Relaxed point defects in BiTeLa2 (R-3m)

Each is one defect in a periodic cell, named by the atoms that it adds and removes. Nearby atoms may have rearranged, and its site needn't be the most stable one. Unless it was free, the lattice is the bulk crystal's, which may come from another functional.

One interstitial H atom (Bi8HLa16Te8), relaxed in r2SCAN+rVV10 with the lattice free:
33
Lattice="4.6389 8.0349 0 0 -16.0698 0 0 -26.783 -15.0686" pbc="T T T"
Bi 2.368 -30.832 -15.035
Bi 0.003 -26.736 -15.035
Bi 2.277 -22.797 -15.035
La 0.003 -29.467 -13.294
La 0.003 -37.311 -13.139
La 2.158 -33.579 -13.139
La 2.487 -25.544 -13.139
H 0.003 -34.823 -12.205
Te 0.003 -24.11 -11.37
Te 0.003 -31.971 -11.259
Te 2.172 -28.214 -11.259
Te 2.473 -20.18 -11.259
La 0.003 -18.753 -9.649
La 0.003 -26.747 -9.367
La 2.287 -22.791 -9.367
La 2.358 -14.756 -9.367
Bi 0.003 -29.467 -7.554
Bi 0.003 -21.373 -7.559
Bi 2.272 -17.443 -7.559
Bi 2.373 -9.408 -7.559
La 0.003 -24.11 -5.703
La 2.338 -20.102 -5.671
La 0.003 -16.057 -5.671
La 2.307 -12.067 -5.671
Te 0.003 -18.753 -3.81
Te 2.339 -14.745 -3.779
Te 0.003 -10.699 -3.779
Te 2.306 -6.711 -3.779
La 0.003 -13.397 -1.896
La 2.361 -9.402 -1.892
La 0.003 -5.317 -1.892
La 2.284 -1.367 -1.892
Bi 0.003 -8.04 -0.184
